Relaxed surfaces of ZrB12 (Fm-3m)

Miller indices refer to the conventional cell with roughly a = 7.4 Å. A slab's termination, or an adsorbate's site, needn't be the most stable one. Unless it was free, the lattice is the bulk crystal's, which may come from another functional.

A (100) slab (36 B and 3 Zr atoms), relaxed in r2SCAN with the first 13 atoms held:
39
Lattice="5.2274 0 0 0 5.2274 0 0 0 24.835" pbc="T T F"
B 1.773 0 11.196
B 3.454 0 11.196
B 0 1.773 11.196
Zr 2.614 2.614 11.196
B 0 3.454 11.196
B 0.887 0.887 12.45
B 4.341 0.887 12.45
B 0.887 4.341 12.45
B 4.341 4.341 12.45
B 1.727 1.727 13.639
B 3.5 1.727 13.639
B 1.727 3.5 13.639
B 3.5 3.5 13.639
B 2.376 1.074 7.385
B 1.074 2.376 7.385
B 4.64 2.549 7.641
B 2.549 4.64 7.641
Zr 0.058 0.058 7.801
B 3.613 3.613 8.546
B 3.534 1.727 8.634
B 1.727 3.534 8.634
B 1.789 1.789 8.839
B 4.344 0.903 9.915
B 0.903 4.344 9.915
B 4.343 4.343 9.913
B 0.902 0.902 9.965
Zr 5.22 5.22 14.626
B 2.628 0.85 14.914
B 0.85 2.628 14.914
B 4.379 2.601 14.915
B 2.601 4.379 14.915
B 1.588 1.588 16.147
B 3.643 3.643 16.147
B 3.276 1.954 16.307
B 1.954 3.276 16.307
B 4.25 0.985 17.14
B 0.985 4.25 17.14
B 4.639 4.639 17.148
B 0.594 0.594 17.156

A (110) slab (96 B and 8 Zr atoms), relaxed in r2SCAN:
104
Lattice="5.2274 0 0 0 14.7854 0 0 0 25.4549" pbc="T T F"
B 5.044 3.682 7.522
B 5.044 11.103 7.522
Zr 0.049 0 7.834
B 2.462 0 8.238
B 4.538 5.007 8.315
B 4.538 9.779 8.315
B 4.442 2.387 8.387
B 4.442 12.398 8.387
B 0.921 2.734 8.47
B 1.011 4.501 8.457
B 1.011 10.285 8.457
B 0.921 12.052 8.47
B 2.336 7.393 8.607
B 3.636 6.23 9.002
B 3.636 8.556 9.002
B 3.501 1.211 9.107
B 1.741 1.354 9.131
B 1.815 5.884 9.091
B 1.815 8.901 9.091
B 1.741 13.431 9.131
B 3.501 13.575 9.107
B 5.011 3.673 9.404
B 5.011 11.112 9.404
B 1.018 7.393 9.795
B 4.556 7.393 9.897
B 0.884 0 10.018
B 4.41 0 10.054
Zr 2.602 3.485 10.219
Zr 2.602 11.3 10.219
B 1.839 6.05 10.864
B 1.839 8.735 10.864
B 1.739 1.249 10.981
B 3.515 1.228 10.991
B 5.112 3.704 11.048
B 3.649 6.342 10.969
B 3.649 8.444 10.969
B 5.112 11.081 11.048
B 1.739 13.537 10.981
B 3.515 13.557 10.991
B 0.889 2.43 11.835
B 0.941 4.927 11.781
B 2.471 7.393 11.769
B 0.941 9.858 11.781
B 0.889 12.355 11.835
B 2.636 0 11.94
B 4.344 2.384 11.907
B 4.393 5.087 11.871
B 4.393 9.698 11.871
B 4.344 12.401 11.907
Zr 5.217 0 12.427
B 3.468 3.724 12.7
B 3.468 11.061 12.7
B 1.76 3.668 12.755
B 1.76 11.117 12.755
Zr 0.01 7.393 13.028
B 0.884 5.008 13.548
B 2.592 7.393 13.515
B 0.884 9.777 13.548
B 0.834 2.306 13.584
B 4.338 4.962 13.62
B 4.338 9.823 13.62
B 0.834 12.48 13.584
B 2.756 0 13.686
B 4.287 2.465 13.674
B 4.287 12.32 13.674
B 0.115 3.688 14.407
B 0.115 11.097 14.407
B 1.578 1.051 14.486
B 3.489 6.144 14.474
B 1.713 6.164 14.464
B 1.713 8.621 14.464
B 3.489 8.641 14.474
B 1.578 13.734 14.486
B 3.388 1.342 14.591
B 3.388 13.443 14.591
Zr 2.626 3.907 15.236
Zr 2.626 10.878 15.236
B 0.817 7.393 15.401
B 4.344 7.393 15.437
B 0.672 0 15.558
B 4.21 0 15.66
B 0.216 3.72 16.05
B 0.216 11.066 16.05
B 3.486 6.038 16.323
B 1.726 6.182 16.348
B 1.726 8.604 16.348
B 3.486 8.747 16.323
B 3.412 1.509 16.363
B 3.412 13.277 16.363
B 1.591 1.163 16.453
B 1.591 13.622 16.453
B 2.891 0 16.848
B 4.217 2.892 16.998
B 4.306 4.659 16.985
B 4.306 10.126 16.985
B 4.217 11.893 16.998
B 0.689 2.386 17.14
B 0.785 5.005 17.068
B 0.785 9.78 17.068
B 0.689 12.4 17.14
B 2.766 7.393 17.217
Zr 5.179 7.393 17.621
B 0.183 3.71 17.933
B 0.183 11.075 17.933

A (311) slab (60 B and 5 Zr atoms), relaxed in r2SCAN with the first 21 atoms held:
65
Lattice="5.2274 0 0 -2.6137 8.6687 0 0 0 25.4284" pbc="T T F"
Zr 0 0 10.843
B 2.614 0.76 11.202
B 1.727 3.701 11.202
B 3.5 3.701 11.202
B -0.887 6.572 11.241
B 0.887 6.572 11.241
B 0.84 2.364 11.958
B 4.387 2.364 11.958
B 1.727 1.027 12.714
B 3.5 1.027 12.714
B 2.614 3.968 12.714
B -1.727 6.825 12.675
B 1.727 6.825 12.675
Zr 0 4.728 13.072
B 2.614 5.488 13.431
B -1.727 8.429 13.431
B 1.727 8.429 13.431
B 1.727 2.632 13.47
B 3.5 2.632 13.47
B -0.84 7.093 14.187
B 0.84 7.093 14.187
B 3.616 1.894 7.637
B 2.013 1.554 7.813
B 4.33 0.21 8.08
B 0.768 0.363 8.229
B -0.406 3.049 8.175
B 1.055 5.758 8.306
B -0.49 6.327 8.367
B 0.799 7.523 8.665
Zr 2.546 3.907 8.826
B 0.889 2.103 8.931
B -0.193 4.649 8.876
B -0.94 7.785 8.967
B 4.469 1.656 9.114
B -1.73 6.3 9.682
B 1.82 6.354 9.734
B 1.758 2.134 10.438
B 0.88 4.969 10.38
B 0.039 7.917 10.447
B 3.556 2.04 10.486
B -0.904 4.965 10.489
B 5.204 0.026 14.942
B 0.89 2.826 14.932
B 4.35 2.905 14.898
B 1.676 5.719 14.926
B 3.436 5.813 14.975
Zr 2.603 0.787 15.172
B -0.967 4.508 15.644
B -0.021 1.525 15.688
B 0.816 4.452 15.686
B 1.817 7.286 15.724
B -1.646 7.463 15.704
B 1.774 3.126 16.423
B 3.444 3.178 16.435
B 4.15 1.694 17.114
B -0.227 4.734 17.241
B 1.016 7.476 17.25
B -0.731 7.847 17.163
Zr 2.479 5.471 17.289
B 0.644 1.955 17.485
B -0.143 6.345 17.628
B 3.234 0.337 17.707
B -0.611 3.14 17.828
B 0.963 3.649 17.848
B 1.674 0.734 17.906

A (111) slab (36 B and 3 Zr atoms), relaxed in r2SCAN with the first 13 atoms held:
39
Lattice="5.2274 0 0 -2.6137 4.5271 0 0 0 26.3565" pbc="T T F"
B -0.84 1.509 11.768
B 0.84 1.509 11.768
B -1.727 3.045 11.768
B 1.727 3.045 11.768
B -0.887 4.5 11.768
B 0.887 4.5 11.768
B 1.727 0.997 13.216
B 3.5 0.997 13.216
B 2.614 2.533 13.216
Zr 0 3.018 13.902
B 0.887 0.512 14.588
B 4.341 0.512 14.588
B 2.614 3.503 14.588
B 1.698 0.002 7.47
B 3.53 0.002 7.47
B 0.851 1.469 7.47
B 4.376 1.469 7.47
B 1.767 3.055 7.47
B 3.461 3.055 7.47
B -0.877 2.512 8.938
B 0.877 2.512 8.938
B 0 4.031 8.938
Zr 0 0 9.673
B 2.614 0.486 10.315
B 1.727 2.021 10.315
B 3.5 2.021 10.315
B 1.77 0.002 16.041
B 3.457 0.002 16.041
B 0.887 1.532 16.041
B 4.34 1.532 16.041
B 1.731 2.993 16.041
B 3.497 2.993 16.041
B 0 1.003 17.498
B -1.745 4.026 17.498
B 1.745 4.026 17.498
Zr 2.614 1.509 17.988
B 0 2.092 18.736
B -0.802 3.481 18.736
B 0.802 3.481 18.736

A (210) slab (84 B and 7 Zr atoms), relaxed in r2SCAN with the first 34 atoms held:
91
Lattice="7.3927 0 0 -3.6964 8.2653 0 0 0 26.5714" pbc="T T F"
Zr 0 0 11.338
B 0 2.745 11.308
B 3.696 5.52 11.367
B 2.442 1.122 11.898
B 4.95 1.122 11.898
B -1.254 3.867 11.869
B 1.254 3.867 11.869
B 0 6.583 11.898
B 1.254 2.184 12.43
B 6.139 2.184 12.43
B 0 4.989 12.43
B -1.254 7.704 12.459
B 1.254 7.704 12.459
B 3.696 0.561 13.02
Zr 3.696 3.306 12.991
B 3.696 6.051 12.961
B -2.442 7.173 13.522
B 2.442 7.173 13.522
B 0 1.624 13.551
B -1.254 4.428 13.551
B 1.254 4.428 13.551
B 0 0.029 14.083
B 1.254 2.745 14.112
B 6.139 2.745 14.112
B -2.442 5.491 14.083
B 2.442 5.491 14.083
B 3.696 1.092 14.614
Zr 0 6.612 14.644
B 0 3.867 14.673
B 2.442 2.214 15.175
B 4.95 2.214 15.175
B 3.696 4.93 15.204
B -2.442 7.734 15.204
B 2.442 7.734 15.204
B 0.779 6.361 8.045
B -0.738 6.422 8.1
B 3.713 5.051 8.179
Zr 3.696 1.659 8.398
B 0.002 0.084 8.637
B -2.216 5.774 8.565
B 2.246 5.756 8.553
B 1.437 2.72 8.76
B 5.96 2.716 8.757
B 1.287 1.107 8.976
B 6.106 1.103 8.972
B 2.538 3.948 9.016
B 4.87 3.95 9.016
B 3.704 6.691 8.956
B 0.001 2.349 9.629
B -0.012 7.593 9.562
Zr 0.004 4.886 9.911
B 4.908 0.549 10.122
B 2.479 0.556 10.13
B 3.701 3.342 10.248
B -2.49 6.162 10.299
B 2.488 6.157 10.291
B 3.698 1.713 10.782
B 2.424 4.436 10.795
B 4.975 4.44 10.794
B -1.273 7.188 10.803
B 1.269 7.182 10.796
B -2.461 6.055 15.736
B 2.46 6.055 15.735
B 2.409 0.567 15.792
B 4.983 0.567 15.792
B 3.696 3.318 15.856
Zr -0.001 1.703 16.158
B 0 4.392 16.185
B 3.696 7.171 16.342
B -1.288 5.456 16.739
B 1.288 5.455 16.74
B 0 8.178 16.771
B 2.325 2.757 16.927
B 5.067 2.758 16.926
B 0 6.568 17.269
B -1.125 3.922 17.462
B 1.124 3.922 17.462
B 2.686 1.036 17.62
B 4.707 1.037 17.619
Zr 3.694 4.99 17.686
B 3.696 2.481 17.882
B 3.697 7.5 18.088
B -0.984 5.691 18.47
B 0.984 5.692 18.47
B 1.484 0.298 18.631
B 5.909 0.299 18.631
B -2.155 6.897 18.721
B 2.154 6.898 18.721
B 0 1.085 18.846
B 0 2.721 18.806
B 0 4.282 18.915

A (331) slab (84 B and 7 Zr atoms), relaxed in r2SCAN with the first 34 atoms held:
91
Lattice="5.2274 0 0 2.6137 11.3929 0 0 0 27.1447" pbc="T T F"
B 1.773 4.797 11.74
B 3.454 4.797 11.74
B 2.614 8.588 11.71
B 2.614 1.006 11.77
B 4.341 6.221 12.315
B 6.114 6.221 12.315
B 3.5 10.012 12.285
B 6.954 10.012 12.285
Zr 5.227 1.199 12.588
B 0.887 3.78 12.891
B 4.341 3.78 12.891
B 3.5 7.57 12.861
B 6.954 7.57 12.861
B 2.614 1.392 13.406
B 4.387 8.994 13.436
B 6.068 8.994 13.436
B 5.227 5.204 13.466
B 1.727 2.816 13.981
B 3.5 2.816 13.981
B 3.5 10.418 14.011
B 6.954 10.418 14.011
Zr 2.614 5.397 14.284
B 1.727 0.375 14.557
B 3.5 0.375 14.557
B 3.5 7.977 14.587
B 6.954 7.977 14.587
B 0.84 1.799 15.132
B 4.387 1.799 15.132
B 5.227 5.589 15.102
B 2.614 9.401 15.162
B 1.727 3.223 15.707
B 3.5 3.223 15.707
B 4.341 7.013 15.677
B 6.114 7.013 15.677
Zr 5.032 0.111 7.831
B 0.723 2.451 7.931
B 4.358 2.622 7.946
B 2.735 0.142 8.286
B 5.287 3.809 8.49
B 5.83 7.695 8.655
B 4.233 8.024 8.685
B 3.272 9.338 8.717
B 1.676 1.417 8.847
B 3.392 1.634 8.876
B 6.856 9.147 8.98
B 4.224 10.702 9.315
Zr 2.615 4.074 9.368
B 1.746 6.768 9.362
B 3.414 6.668 9.457
B 5.985 10.499 9.54
B 5.287 4.447 10.01
B 2.775 8.215 10.002
B 0.749 0.604 10.103
B 4.278 0.589 10.057
B 1.697 2.011 10.625
B 3.459 2.05 10.616
B 4.318 5.778 10.573
B 6.108 5.876 10.584
Zr 5.25 8.465 11.101
B 0.887 3.378 11.16
B 4.34 3.397 11.157
B 4.321 10.951 11.157
B 6.077 10.962 11.229
Zr 5.241 9.599 15.821
B 1.762 0.668 16.221
B 3.527 0.796 16.289
B 4.342 4.596 16.259
B 6.162 4.644 16.256
B 2.488 2.135 16.821
B 2.619 9.821 16.775
B 1.767 6.104 17.047
B 3.493 6.099 17.145
B 7.026 11.216 17.343
B 3.615 11.077 17.358
Zr 5.3 2.427 17.522
B 6.148 7.584 17.507
B 4.375 7.693 17.457
B 4.25 4.735 18.048
B 3.641 9.177 18.004
B 6.065 4.939 18.079
B 4.99 6.3 18.136
B 6.948 9.04 18.075
B 2.14 2.192 18.567
B 1.793 3.846 18.833
B 6.308 10.407 18.841
B 4.52 10.482 18.817
B 1.108 0.596 19.001
B 4.591 0.492 19.089
B 3.412 3.469 19.056
B 2.817 0.416 19.398
B 3.707 1.893 19.369

A (211) slab (84 B and 7 Zr atoms), relaxed in r2SCAN with the first 36 atoms held:
91
Lattice="5.2274 0 0 0 12.8046 0 0 0 25.5632" pbc="T T F"
B 0.84 2.134 11.03
B 4.387 2.134 11.03
Zr 2.614 8.536 11.03
B 0.887 10.67 11.003
B 4.341 10.67 11.003
B 0.887 6.402 11.057
B 4.341 6.402 11.057
B 1.727 0.686 11.542
B 3.5 0.686 11.542
B 0 9.222 11.515
B 0.887 12.119 12.027
B 4.341 12.119 12.027
B 2.614 3.582 12.054
Zr 0 4.268 12.539
B 1.727 6.402 12.512
B 3.5 6.402 12.512
B 1.773 10.67 12.539
B 3.454 10.67 12.539
B 1.727 2.134 12.566
B 3.5 2.134 12.566
B 2.614 4.954 13.024
B 0.887 9.222 13.051
B 4.341 9.222 13.051
B 1.727 7.85 13.536
B 3.5 7.85 13.536
B 0 12.119 13.563
Zr 2.614 0 14.048
B 0.887 2.134 14.021
B 4.341 2.134 14.021
B 0.84 6.402 14.048
B 4.387 6.402 14.048
B 0.887 10.67 14.075
B 4.341 10.67 14.075
B 0 0.686 14.533
B 1.727 4.954 14.56
B 3.5 4.954 14.56
B 5.075 3.51 7.617
B 2.648 10.612 7.566
B 1.124 6.185 7.988
B 0.781 2.308 8.129
B 4.76 6.674 8.132
B 4.306 10.85 8.056
B 0.943 10.877 8.084
B 4.395 2.175 8.15
Zr 2.543 4.173 8.239
B 1.664 9.315 8.3
B 5.117 5.008 8.368
B 3.426 9.359 8.491
B 0.823 7.819 8.617
B 2.436 11.979 8.934
B 4.297 8.003 8.951
B 3.474 2.022 9.506
B 1.725 2.106 9.478
B 1.823 6.483 9.541
B 3.504 6.452 9.483
B 1.74 10.568 9.602
B 3.51 10.786 9.591
Zr 5.21 0.083 9.701
B 2.536 0.608 9.935
B 0.878 4.999 9.944
B 4.308 4.963 9.988
B 1.713 3.593 10.491
B 3.48 3.569 10.5
B 0.031 7.875 10.479
B 0.914 3.578 15.035
B 4.369 3.564 15.073
B 2.622 7.879 15.086
Zr 0.066 8.575 15.384
B 1.747 10.616 15.467
B 3.447 2.104 15.555
B 1.768 2.164 15.607
B 1.744 6.409 15.59
B 3.504 6.449 15.607
B 3.495 10.719 15.59
B 1.055 0.565 16.005
B 2.522 9.232 16.103
B 4.529 0.725 16.408
B 2.033 12.015 16.448
B 0.134 3.538 16.628
Zr 2.786 4.364 16.846
B 3.672 12.086 16.782
B 0.538 1.846 16.893
B 4.427 6.199 16.974
B 4.205 2.313 17.099
B 0.928 6.394 17.132
B 1.049 10.514 17.058
B 4.614 10.639 17.115
B 0.109 4.975 17.453
B 3.405 9.767 17.681
B 1.403 7.768 17.803
B 1.925 9.246 17.86
